Relaxed structures from a DFT study of Ge on Si's site at the coherent twin boundary on (111) in Si (Fd-3m)

They can include metastable forms, forms that only their symmetry keeps from distorting, and reference structures, such as a clean host or a free molecule. Many lattices were held, and may come from another functional. Learned potentials proposed many of the starting structures, and made any amorphous part.

A periodic cell with the fault and a point defect at one site (1 Ge and 287 Si atoms), relaxed in r2SCAN:
288
Lattice="11.54 -6.6626 0 0 13.3252 0 0 0 37.7229" pbc="T T T"
Si 5.768 -3.33 2.337
Si 9.617 -3.331 2.339
Si 0 0.001 2.34
Si 3.847 0.001 2.339
Si 7.694 0 2.339
Si 1.924 3.332 2.339
Si 5.772 3.333 2.337
Si 9.617 3.332 2.339
Si 0 6.662 2.337
Si 3.847 6.663 2.339
Si 7.693 6.663 2.339
Si 1.923 9.995 2.339
Si 7.692 -4.44 3.121
Si 1.924 -1.11 3.125
Si 5.77 -1.11 3.124
Si 9.617 -1.11 3.124
Si 0 2.221 3.125
Si 3.849 2.223 3.121
Si 7.694 2.221 3.123
Si 1.923 5.552 3.123
Si 5.77 5.553 3.124
Si 9.617 5.553 3.124
Si 0 8.882 3.121
Si 3.846 8.884 3.123
Si 7.69 -4.44 5.475
Si 1.924 -1.11 5.48
Si 5.77 -1.11 5.479
Si 9.616 -1.111 5.479
Si 0.001 2.222 5.48
Si 3.85 2.223 5.475
Si 7.694 2.221 5.479
Si 1.924 5.552 5.479
Si 5.771 5.553 5.479
Si 9.617 5.553 5.48
Si 0 8.88 5.475
Si 3.846 8.884 5.479
Si 9.613 -5.549 6.259
Si 3.847 -2.221 6.264
Si 7.693 -2.22 6.263
Si 1.928 1.114 6.259
Si 5.771 1.111 6.263
Si 9.617 1.11 6.263
Si 0 4.443 6.264
Si 3.848 4.443 6.263
Si 7.694 4.442 6.264
Si 1.923 7.772 6.263
Si 5.769 7.774 6.263
Si 0 11.1 6.259
Si 9.587 -5.535 8.608
Si 3.846 -2.22 8.618
Si 7.689 -2.217 8.617
Si 1.953 1.127 8.608
Si 5.775 1.112 8.617
Si 9.616 1.105 8.617
Si 0 4.441 8.618
Si 3.851 4.445 8.617
Si 7.694 4.442 8.617
Si 1.924 7.767 8.617
Si 5.764 7.775 8.617
Si 0 11.071 8.608
Si 5.769 -3.33 9.406
Si 9.611 -3.323 9.406
Ge -0.001 0 9.407
Si 3.856 0.001 9.406
Si 7.694 0 9.406
Si 1.929 3.338 9.406
Si 5.772 3.332 9.406
Si 9.613 3.324 9.405
Si 0 6.661 9.406
Si 3.847 6.662 9.406
Si 7.684 6.664 9.405
Si 1.927 9.986 9.406
Si 5.77 -3.332 11.78
Si 9.616 -3.331 11.78
Si 0 0 11.816
Si 3.847 0 11.78
Si 7.694 0 11.781
Si 1.924 3.332 11.78
Si 5.771 3.331 11.78
Si 9.617 3.331 11.78
Si 0 6.663 11.78
Si 3.847 6.662 11.781
Si 7.693 6.663 11.78
Si 1.923 9.994 11.781
Si 9.613 -5.55 12.576
Si 3.846 -2.221 12.568
Si 7.693 -2.221 12.569
Si 1.928 1.113 12.576
Si 5.77 1.11 12.569
Si 9.617 1.11 12.569
Si 0 4.442 12.568
Si 3.848 4.441 12.569
Si 7.694 4.442 12.568
Si 1.923 7.773 12.569
Si 5.77 7.773 12.569
Si 0 11.1 12.576
Si 9.614 -5.55 14.928
Si 3.847 -2.221 14.922
Si 7.693 -2.221 14.923
Si 1.926 1.112 14.927
Si 5.771 1.111 14.923
Si 9.617 1.11 14.923
Si 0 4.442 14.922
Si 3.848 4.442 14.923
Si 7.694 4.442 14.922
Si 1.924 7.772 14.923
Si 5.77 7.773 14.923
Si 0 11.101 14.928
Si 7.691 -4.44 15.71
Si 1.924 -1.111 15.708
Si 5.77 -1.11 15.707
Si 9.617 -1.111 15.707
Si 0 2.221 15.708
Si 3.849 2.222 15.71
Si 7.694 2.221 15.707
Si 1.924 5.551 15.707
Si 5.771 5.552 15.707
Si 9.617 5.552 15.708
Si 0 8.881 15.71
Si 3.846 8.883 15.707
Si 7.692 -4.441 18.065
Si 1.924 -1.111 18.063
Si 5.77 -1.11 18.062
Si 9.617 -1.111 18.062
Si 0 2.221 18.063
Si 3.848 2.221 18.064
Si 7.694 2.221 18.062
Si 1.923 5.552 18.062
Si 5.77 5.552 18.062
Si 9.616 5.552 18.063
Si 0 8.882 18.065
Si 3.847 8.883 18.062
Si 5.769 -3.331 18.848
Si 9.616 -3.331 18.848
Si 0 0 18.847
Si 3.847 0 18.848
Si 7.693 0 18.847
Si 1.923 3.331 18.847
Si 5.771 3.332 18.848
Si 9.617 3.331 18.848
Si 0 6.661 18.848
Si 3.847 6.662 18.847
Si 7.693 6.663 18.848
Si 1.923 9.993 18.848
Si 5.769 -3.331 21.203
Si 9.616 -3.331 21.203
Si 0 0 21.202
Si 3.846 0 21.203
Si 7.693 0 21.202
Si 1.923 3.331 21.203
Si 5.77 3.331 21.203
Si 9.616 3.331 21.203
Si 0 6.662 21.203
Si 3.846 6.662 21.202
Si 7.693 6.662 21.203
Si 1.923 9.994 21.203
Si 9.616 -5.552 21.987
Si 3.846 -2.221 21.988
Si 7.693 -2.221 21.987
Si 1.923 1.11 21.987
Si 5.77 1.11 21.987
Si 9.616 1.11 21.987
Si 0 4.441 21.988
Si 3.846 4.442 21.987
Si 7.693 4.442 21.988
Si 1.923 7.773 21.987
Si 5.769 7.773 21.987
Si -0.001 11.104 21.987
Si 9.616 -5.552 24.342
Si 3.846 -2.221 24.343
Si 7.693 -2.221 24.342
Si 1.923 1.11 24.342
Si 5.77 1.11 24.342
Si 9.616 1.11 24.342
Si -0.001 4.442 24.343
Si 3.846 4.442 24.342
Si 7.693 4.442 24.343
Si 1.923 7.773 24.342
Si 5.769 7.773 24.342
Si -0.001 11.104 24.342
Si 7.693 -4.442 25.126
Si 1.923 -1.111 25.127
Si 5.769 -1.111 25.127
Si 9.616 -1.111 25.127
Si -0.001 2.221 25.126
Si 3.846 2.221 25.126
Si 7.693 2.221 25.127
Si 1.923 5.552 25.126
Si 5.769 5.552 25.127
Si 9.616 5.552 25.127
Si -0.001 8.883 25.126
Si 3.846 8.883 25.127
Si 7.693 -4.442 27.48
Si 1.923 -1.11 27.48
Si 5.77 -1.11 27.48
Si 9.616 -1.11 27.48
Si 0 2.221 27.48
Si 3.846 2.221 27.48
Si 7.693 2.221 27.48
Si 1.923 5.552 27.48
Si 5.77 5.552 27.48
Si 9.616 5.552 27.48
Si 0 8.884 27.48
Si 3.846 8.884 27.48
Si 5.769 -3.331 28.267
Si 9.616 -3.331 28.267
Si -0.001 0 28.267
Si 3.846 0 28.267
Si 7.693 0 28.268
Si 1.923 3.331 28.267
Si 5.769 3.331 28.268
Si 9.616 3.331 28.268
Si -0.001 6.663 28.267
Si 3.846 6.663 28.268
Si 7.693 6.663 28.268
Si 1.923 9.994 28.267
Si 5.769 -3.331 30.641
Si 9.616 -3.331 30.641
Si -0.001 0 30.641
Si 3.846 0 30.641
Si 7.693 0 30.641
Si 1.923 3.332 30.641
Si 5.769 3.332 30.641
Si 9.616 3.331 30.641
Si -0.001 6.663 30.641
Si 3.846 6.663 30.641
Si 7.693 6.663 30.641
Si 1.923 9.994 30.641
Si 7.693 -4.441 31.429
Si 1.923 -1.11 31.429
Si 5.77 -1.11 31.429
Si 9.616 -1.11 31.429
Si 0 2.221 31.429
Si 3.846 2.221 31.429
Si 7.693 2.221 31.429
Si 1.923 5.553 31.429
Si 5.77 5.553 31.429
Si 9.616 5.553 31.429
Si 0 8.884 31.429
Si 3.846 8.884 31.429
Si 7.693 -4.441 33.782
Si 1.923 -1.11 33.782
Si 5.769 -1.11 33.782
Si 9.616 -1.11 33.782
Si -0.001 2.221 33.782
Si 3.846 2.221 33.782
Si 7.693 2.221 33.782
Si 1.923 5.553 33.782
Si 5.769 5.553 33.782
Si 9.616 5.553 33.782
Si -0.001 8.884 33.782
Si 3.846 8.884 33.782
Si 9.616 -5.552 34.566
Si 3.846 -2.22 34.566
Si 7.693 -2.22 34.566
Si 1.923 1.111 34.567
Si 5.77 1.111 34.567
Si 9.616 1.111 34.566
Si 0 4.442 34.566
Si 3.846 4.442 34.567
Si 7.693 4.442 34.566
Si 1.923 7.773 34.566
Si 5.77 7.773 34.567
Si 0 11.105 34.567
Si 9.617 -5.552 36.922
Si 3.846 -2.22 36.921
Si 7.693 -2.22 36.921
Si 1.923 1.111 36.922
Si 5.77 1.111 36.922
Si 9.616 1.111 36.921
Si 0 4.442 36.92
Si 3.846 4.442 36.922
Si 7.694 4.443 36.921
Si 1.923 7.774 36.922
Si 5.77 7.774 36.922
Si 0 11.105 36.922
Si 5.769 -3.33 37.705
Si 9.617 -3.331 37.706
Si 0 0.001 37.707
Si 3.846 0.001 37.706
Si 7.693 0 37.706
Si 1.923 3.332 37.706
Si 5.771 3.332 37.705
Si 9.617 3.332 37.706
Si 0 6.662 37.705
Si 3.846 6.663 37.706
Si 7.693 6.663 37.706
Si 1.923 9.995 37.706

A periodic cell with the fault and a point defect at one site (1 Ge and 287 Si atoms), relaxed in r2SCAN:
288
Lattice="11.54 -6.6626 0 0 13.3252 0 0 0 37.7229" pbc="T T T"
Si 5.77 -3.331 2.339
Si 9.614 -3.33 2.335
Si -0.001 0 2.338
Si 3.848 0 2.338
Si 7.694 0 2.339
Si 1.924 3.332 2.338
Si 5.773 3.333 2.335
Si 9.617 3.332 2.339
Si 0 6.663 2.339
Si 3.847 6.663 2.339
Si 7.693 6.663 2.339
Si 1.923 9.992 2.335
Si 7.694 -4.441 3.124
Si 11.537 -4.44 3.118
Si 5.771 -1.11 3.124
Si 9.617 -1.11 3.124
Si 3.85 2.223 3.118
Si 7.694 2.221 3.124
Si 1.923 5.553 3.124
Si 5.77 5.552 3.124
Si 9.616 5.553 3.124
Si 0 8.884 3.124
Si 3.847 8.884 3.124
Si 1.924 12.212 3.118
Si 7.693 -4.442 5.479
Si 11.536 -4.439 5.472
Si 5.771 -1.111 5.479
Si 9.617 -1.111 5.479
Si 3.852 2.224 5.471
Si 7.693 2.221 5.48
Si 1.924 5.553 5.479
Si 5.77 5.552 5.479
Si 9.616 5.552 5.479
Si 0 8.884 5.479
Si 3.847 8.884 5.479
Si 1.923 12.21 5.471
Si 1.924 1.111 6.226
Si 9.617 -5.552 6.264
Si 3.847 -2.22 6.264
Si 7.694 -2.221 6.265
Si 5.77 1.11 6.265
Si 9.617 1.11 6.264
Si 0.001 4.443 6.265
Si 3.846 4.443 6.265
Si 7.693 4.442 6.265
Si 1.923 7.774 6.265
Si 5.77 7.773 6.264
Si 0 11.105 6.265
Si 7.695 -2.222 8.619
Si 11.537 -2.214 8.62
Ge 1.923 1.109 8.615
Si 5.778 1.11 8.619
Si 9.617 1.111 8.618
Si 3.85 4.449 8.619
Si 7.691 4.441 8.618
Si 11.536 4.435 8.619
Si 1.924 7.775 8.619
Si 5.77 7.773 8.618
Si 9.609 7.773 8.619
Si 3.851 11.097 8.618
Si 5.774 -3.334 9.407
Si 9.618 -3.332 9.408
Si 3.875 -0.017 9.418
Si 7.699 -0.001 9.407
Si 5.769 3.331 9.408
Si 9.613 3.328 9.407
Si 1.923 3.363 9.419
Si 11.511 6.646 9.419
Si -0.001 6.668 9.407
Si 3.848 6.668 9.407
Si 7.689 6.661 9.407
Si 1.924 9.995 9.408
Si 5.771 -3.332 11.781
Si 9.618 -3.332 11.783
Si 3.852 -0.002 11.788
Si 7.695 0 11.781
Si 1.924 3.337 11.788
Si 5.77 3.331 11.782
Si 9.616 3.331 11.781
Si 0 6.664 11.781
Si 3.847 6.664 11.782
Si 7.692 6.662 11.781
Si 11.535 6.66 11.789
Si 1.923 9.995 11.783
Si 7.694 -2.221 12.57
Si 11.538 -2.218 12.573
Si 1.924 1.11 12.564
Si 5.773 1.111 12.573
Si 9.617 1.11 12.57
Si 3.849 4.444 12.573
Si 7.693 4.441 12.569
Si 11.539 4.44 12.573
Si 1.923 7.774 12.57
Si 5.77 7.773 12.571
Si 9.614 7.773 12.573
Si 3.848 11.102 12.572
Si 9.616 -5.551 14.925
Si 3.847 -2.222 14.925
Si 7.694 -2.22 14.923
Si 1.924 1.111 14.919
Si 5.772 1.111 14.926
Si 9.617 1.111 14.924
Si 0 4.443 14.925
Si 3.848 4.443 14.925
Si 7.694 4.442 14.923
Si 1.924 7.773 14.924
Si 5.77 7.773 14.924
Si 0 11.103 14.926
Si 7.693 -4.441 15.709
Si 1.923 -1.11 15.706
Si 5.77 -1.11 15.708
Si 9.616 -1.11 15.709
Si 0.001 2.221 15.707
Si 3.847 2.221 15.707
Si 7.695 2.222 15.709
Si 1.924 5.552 15.708
Si 5.771 5.553 15.709
Si 9.617 5.552 15.708
Si 0 8.883 15.709
Si 3.847 8.883 15.709
Si 7.693 -4.441 18.064
Si 1.924 -1.11 18.062
Si 5.77 -1.11 18.063
Si 9.617 -1.11 18.064
Si 0.001 2.221 18.062
Si 3.847 2.221 18.062
Si 7.694 2.221 18.064
Si 1.924 5.552 18.063
Si 5.771 5.552 18.064
Si 9.617 5.552 18.063
Si 0 8.883 18.064
Si 3.847 8.883 18.064
Si 5.77 -3.331 18.848
Si 9.617 -3.331 18.847
Si 0 0 18.847
Si 3.847 0 18.847
Si 7.693 0 18.848
Si 1.923 3.331 18.847
Si 5.77 3.331 18.847
Si 9.617 3.331 18.848
Si 0 6.662 18.848
Si 3.847 6.662 18.848
Si 7.694 6.663 18.848
Si 1.923 9.994 18.847
Si 5.77 -3.331 21.203
Si 9.617 -3.332 21.203
Si 0 0 21.203
Si 3.846 0 21.203
Si 7.693 0 21.203
Si 1.923 3.331 21.203
Si 5.77 3.331 21.203
Si 9.617 3.331 21.203
Si 0 6.662 21.203
Si 3.847 6.662 21.203
Si 7.693 6.663 21.203
Si 1.923 9.994 21.203
Si 9.617 -5.552 21.987
Si 3.846 -2.221 21.988
Si 7.693 -2.221 21.987
Si 1.923 1.11 21.987
Si 5.77 1.11 21.987
Si 9.616 1.11 21.988
Si 0 4.441 21.987
Si 3.846 4.441 21.987
Si 7.693 4.441 21.987
Si 1.923 7.773 21.987
Si 5.77 7.773 21.988
Si 0 11.104 21.988
Si 9.616 -5.552 24.342
Si 3.846 -2.221 24.343
Si 7.693 -2.221 24.342
Si 1.923 1.11 24.342
Si 5.77 1.11 24.342
Si 9.616 1.11 24.343
Si 0 4.442 24.342
Si 3.846 4.442 24.342
Si 7.693 4.442 24.342
Si 1.923 7.773 24.342
Si 5.77 7.773 24.343
Si 0 11.104 24.342
Si 7.693 -4.442 25.126
Si 1.923 -1.111 25.127
Si 5.77 -1.111 25.126
Si 9.616 -1.111 25.126
Si 0 2.221 25.126
Si 3.846 2.221 25.126
Si 7.693 2.221 25.126
Si 1.923 5.552 25.126
Si 5.77 5.552 25.126
Si 9.616 5.552 25.126
Si 0 8.883 25.127
Si 3.846 8.883 25.127
Si 7.693 -4.442 27.48
Si 1.923 -1.11 27.48
Si 5.77 -1.11 27.48
Si 9.616 -1.11 27.479
Si 0 2.221 27.479
Si 3.847 2.221 27.479
Si 7.693 2.221 27.479
Si 1.923 5.552 27.479
Si 5.77 5.552 27.48
Si 9.616 5.552 27.479
Si 0 8.884 27.48
Si 3.846 8.884 27.48
Si 5.77 -3.331 28.267
Si 9.616 -3.331 28.267
Si 0 0 28.267
Si 3.846 0 28.267
Si 7.693 0 28.267
Si 1.923 3.331 28.267
Si 5.77 3.331 28.267
Si 9.616 3.331 28.267
Si 0 6.663 28.267
Si 3.846 6.662 28.267
Si 7.693 6.663 28.267
Si 1.923 9.994 28.267
Si 5.769 -3.331 30.641
Si 9.616 -3.331 30.641
Si 0 0 30.641
Si 3.846 0 30.641
Si 7.693 0 30.641
Si 1.923 3.331 30.641
Si 5.77 3.331 30.641
Si 9.616 3.331 30.641
Si 0 6.663 30.641
Si 3.846 6.663 30.641
Si 7.693 6.663 30.641
Si 1.923 9.994 30.641
Si 7.693 -4.442 31.429
Si 1.923 -1.11 31.429
Si 5.77 -1.11 31.428
Si 9.616 -1.11 31.429
Si 0 2.221 31.428
Si 3.846 2.221 31.428
Si 7.693 2.221 31.429
Si 1.923 5.552 31.428
Si 5.77 5.552 31.429
Si 9.617 5.552 31.428
Si 0 8.883 31.429
Si 3.846 8.883 31.429
Si 7.693 -4.442 33.782
Si 1.923 -1.11 33.782
Si 5.769 -1.11 33.781
Si 9.616 -1.11 33.782
Si -0.001 2.221 33.782
Si 3.846 2.221 33.782
Si 7.693 2.221 33.782
Si 1.923 5.552 33.781
Si 5.77 5.552 33.782
Si 9.616 5.553 33.781
Si 0 8.883 33.782
Si 3.846 8.883 33.782
Si 9.616 -5.552 34.566
Si 3.846 -2.221 34.566
Si 7.693 -2.22 34.565
Si 1.923 1.111 34.566
Si 5.77 1.111 34.566
Si 9.616 1.111 34.566
Si 0 4.442 34.565
Si 3.846 4.442 34.566
Si 7.694 4.442 34.565
Si 1.923 7.772 34.565
Si 5.77 7.773 34.566
Si 0 11.104 34.566
Si 9.616 -5.552 36.921
Si 3.847 -2.221 36.921
Si 7.692 -2.22 36.92
Si 1.923 1.111 36.921
Si 5.77 1.111 36.921
Si 9.617 1.111 36.921
Si 0 4.442 36.92
Si 3.847 4.442 36.921
Si 7.694 4.443 36.92
Si 1.923 7.772 36.92
Si 5.77 7.773 36.922
Si 0 11.104 36.921
Si 5.77 -3.331 37.706
Si 9.615 -3.33 37.704
Si 0 0 37.705
Si 3.847 0 37.705
Si 7.693 0 37.706
Si 1.923 3.332 37.705
Si 5.771 3.332 37.703
Si 9.617 3.332 37.706
Si 0 6.663 37.706
Si 3.846 6.663 37.706
Si 7.693 6.663 37.706
Si 1.923 9.993 37.704

A periodic cell with the fault and a point defect at one site (1 Ge and 287 Si atoms), relaxed in r2SCAN:
288
Lattice="11.54 -6.6626 0 0 13.3252 0 0 0 37.7229" pbc="T T T"
Si 5.77 -3.332 2.339
Si 9.613 -3.329 2.333
Si -0.001 0 2.339
Si 3.848 -0.001 2.339
Si 7.694 0 2.338
Si 1.923 3.332 2.34
Si 5.773 3.333 2.334
Si 9.617 3.331 2.339
Si 0 6.663 2.338
Si 3.847 6.662 2.338
Si 7.692 6.663 2.339
Si 1.923 9.99 2.334
Si 7.693 -4.442 3.124
Si 11.535 -4.439 3.117
Si 5.771 -1.111 3.124
Si 9.617 -1.11 3.124
Si 3.852 2.223 3.118
Si 7.694 2.221 3.124
Si 1.923 5.552 3.124
Si 5.77 5.552 3.123
Si 9.616 5.553 3.124
Si 0 8.883 3.123
Si 3.847 8.883 3.124
Si 1.924 12.21 3.117
Si 11.511 -4.425 5.468
Si 5.769 -1.11 5.479
Si 9.613 -1.108 5.479
Si 3.875 2.238 5.468
Si 7.698 2.222 5.48
Si 1.923 5.551 5.479
Si 5.774 5.555 5.479
Si 9.618 5.552 5.479
Si -0.001 8.878 5.479
Si 3.848 8.878 5.479
Si 7.688 8.885 5.479
Si 1.923 12.181 5.468
Si 7.692 -2.22 6.266
Si 11.536 -2.214 6.266
Ge 1.923 1.111 6.264
Si 5.778 1.111 6.265
Si 9.617 1.11 6.265
Si 3.851 4.448 6.265
Si 7.695 4.442 6.265
Si 11.537 4.434 6.265
Si 1.923 7.771 6.265
Si 5.77 7.773 6.265
Si 9.609 7.774 6.265
Si 3.85 11.097 6.265
Si 9.616 -5.552 8.619
Si 7.693 -2.221 8.619
Si 5.77 1.111 8.619
Si 9.617 1.11 8.619
Si -0.001 4.441 8.62
Si 3.847 4.441 8.62
Si 7.693 4.441 8.619
Si 1.923 7.773 8.619
Si 5.769 7.773 8.619
Si 0 11.103 8.62
Si 3.846 11.103 8.619
Si 1.923 1.109 8.653
Si 5.77 -3.331 9.407
Si 9.617 -3.332 9.408
Si 3.851 -0.003 9.414
Si 7.693 0 9.407
Si 1.923 3.335 9.414
Si 5.77 3.331 9.407
Si 9.616 3.331 9.407
Si 0 6.662 9.407
Si 3.847 6.662 9.407
Si 7.693 6.662 9.407
Si 11.536 6.66 9.414
Si 1.923 9.993 9.408
Si 5.77 -3.332 11.781
Si 9.617 -3.332 11.782
Si 3.849 -0.002 11.787
Si 7.694 -0.001 11.782
Si 1.924 3.333 11.787
Si 5.77 3.33 11.782
Si 9.616 3.33 11.782
Si 0 6.662 11.782
Si 3.847 6.662 11.782
Si 7.693 6.662 11.782
Si 11.538 6.661 11.787
Si 1.923 9.994 11.782
Si 7.693 -2.222 12.57
Si 1.923 1.11 12.57
Si 5.771 1.11 12.572
Si 9.617 1.11 12.57
Si -0.001 4.442 12.572
Si 3.848 4.442 12.571
Si 7.693 4.441 12.569
Si 1.923 7.773 12.57
Si 5.77 7.773 12.57
Si 9.615 7.773 12.572
Si -0.001 11.102 12.572
Si 3.847 11.102 12.572
Si 9.616 -5.552 14.925
Si 3.847 -2.222 14.925
Si 7.693 -2.221 14.923
Si 1.924 1.11 14.924
Si 5.771 1.11 14.925
Si 9.617 1.11 14.923
Si 0 4.442 14.924
Si 3.848 4.442 14.924
Si 7.694 4.441 14.923
Si 1.924 7.772 14.923
Si 5.77 7.773 14.923
Si 0 11.103 14.925
Si 7.693 -4.442 15.708
Si 1.923 -1.111 15.708
Si 5.77 -1.111 15.708
Si 9.616 -1.111 15.708
Si 0 2.22 15.708
Si 3.847 2.22 15.708
Si 7.694 2.221 15.708
Si 1.923 5.552 15.708
Si 5.771 5.552 15.708
Si 9.616 5.551 15.708
Si 0 8.882 15.708
Si 3.847 8.882 15.708
Si 7.693 -4.442 18.063
Si 1.923 -1.111 18.063
Si 5.77 -1.111 18.063
Si 9.617 -1.111 18.063
Si 0 2.22 18.063
Si 3.847 2.22 18.063
Si 7.694 2.221 18.063
Si 1.923 5.552 18.063
Si 5.77 5.552 18.063
Si 9.617 5.552 18.063
Si 0 8.883 18.063
Si 3.847 8.883 18.063
Si 5.77 -3.332 18.848
Si 9.617 -3.332 18.847
Si 0 -0.001 18.847
Si 3.847 0 18.847
Si 7.693 0 18.848
Si 1.923 3.331 18.847
Si 5.77 3.331 18.847
Si 9.617 3.331 18.848
Si 0 6.662 18.848
Si 3.847 6.662 18.848
Si 7.693 6.662 18.848
Si 1.923 9.993 18.847
Si 5.77 -3.332 21.203
Si 9.617 -3.332 21.203
Si 0 0 21.202
Si 3.847 0 21.203
Si 7.693 0 21.203
Si 1.923 3.331 21.202
Si 5.77 3.331 21.203
Si 9.617 3.331 21.203
Si 0 6.662 21.203
Si 3.847 6.662 21.203
Si 7.693 6.662 21.203
Si 1.923 9.993 21.203
Si 9.617 -5.553 21.987
Si 3.846 -2.221 21.987
Si 7.693 -2.221 21.987
Si 1.923 1.11 21.987
Si 5.77 1.11 21.987
Si 9.617 1.11 21.987
Si 0 4.441 21.987
Si 3.846 4.441 21.987
Si 7.693 4.441 21.987
Si 1.923 7.772 21.987
Si 5.77 7.773 21.988
Si 0 11.104 21.987
Si 9.617 -5.552 24.342
Si 3.847 -2.221 24.342
Si 7.693 -2.221 24.342
Si 1.923 1.11 24.342
Si 5.77 1.11 24.342
Si 9.617 1.11 24.342
Si 0 4.442 24.342
Si 3.847 4.442 24.342
Si 7.693 4.442 24.342
Si 1.923 7.773 24.342
Si 5.77 7.773 24.343
Si 0 11.104 24.342
Si 7.693 -4.442 25.126
Si 1.923 -1.111 25.126
Si 5.77 -1.111 25.126
Si 9.616 -1.111 25.126
Si 0 2.22 25.126
Si 3.846 2.221 25.126
Si 7.693 2.221 25.126
Si 1.923 5.552 25.126
Si 5.77 5.552 25.126
Si 9.617 5.552 25.126
Si 0 8.883 25.126
Si 3.846 8.883 25.126
Si 7.693 -4.442 27.48
Si 1.923 -1.111 27.479
Si 5.77 -1.11 27.479
Si 9.617 -1.11 27.479
Si 0 2.221 27.479
Si 3.847 2.221 27.479
Si 7.694 2.221 27.479
Si 1.924 5.552 27.479
Si 5.77 5.552 27.479
Si 9.617 5.552 27.479
Si 0 8.883 27.479
Si 3.847 8.883 27.48
Si 5.77 -3.331 28.267
Si 9.617 -3.331 28.267
Si 0 0 28.266
Si 3.846 0 28.267
Si 7.693 0 28.267
Si 1.923 3.331 28.266
Si 5.77 3.331 28.267
Si 9.617 3.331 28.267
Si 0 6.662 28.267
Si 3.847 6.662 28.267
Si 7.693 6.662 28.267
Si 1.923 9.994 28.267
Si 5.77 -3.331 30.641
Si 9.616 -3.331 30.641
Si 0 0 30.64
Si 3.846 0 30.64
Si 7.693 0 30.641
Si 1.923 3.331 30.64
Si 5.77 3.331 30.641
Si 9.617 3.331 30.641
Si 0 6.662 30.641
Si 3.847 6.663 30.641
Si 7.693 6.663 30.641
Si 1.923 9.994 30.641
Si 7.693 -4.442 31.429
Si 1.923 -1.11 31.428
Si 5.77 -1.11 31.428
Si 9.617 -1.11 31.429
Si 0 2.221 31.428
Si 3.847 2.221 31.428
Si 7.694 2.221 31.429
Si 1.923 5.552 31.428
Si 5.77 5.552 31.429
Si 9.617 5.552 31.428
Si 0 8.883 31.429
Si 3.847 8.883 31.429
Si 7.693 -4.442 33.782
Si 1.923 -1.11 33.782
Si 5.769 -1.11 33.781
Si 9.616 -1.11 33.782
Si 0 2.221 33.781
Si 3.846 2.221 33.782
Si 7.693 2.221 33.782
Si 1.923 5.552 33.781
Si 5.77 5.552 33.782
Si 9.617 5.552 33.781
Si 0 8.883 33.782
Si 3.846 8.883 33.782
Si 9.617 -5.552 34.566
Si 3.847 -2.221 34.566
Si 7.693 -2.22 34.565
Si 1.923 1.111 34.566
Si 5.77 1.11 34.566
Si 9.617 1.11 34.566
Si 0 4.442 34.565
Si 3.846 4.442 34.566
Si 7.694 4.442 34.565
Si 1.923 7.772 34.565
Si 5.77 7.773 34.566
Si 0 11.105 34.566
Si 9.616 -5.552 36.921
Si 3.847 -2.221 36.921
Si 7.692 -2.22 36.919
Si 1.923 1.11 36.921
Si 5.77 1.11 36.921
Si 9.617 1.111 36.921
Si 0 4.442 36.921
Si 3.847 4.442 36.921
Si 7.694 4.442 36.919
Si 1.923 7.772 36.92
Si 5.77 7.773 36.921
Si 0 11.104 36.921
Si 5.77 -3.331 37.706
Si 9.615 -3.33 37.702
Si 0 0 37.707
Si 3.847 0 37.706
Si 7.693 0 37.706
Si 1.923 3.331 37.707
Si 5.772 3.332 37.703
Si 9.617 3.332 37.706
Si 0 6.662 37.706
Si 3.846 6.662 37.706
Si 7.693 6.663 37.706
Si 1.923 9.992 37.703
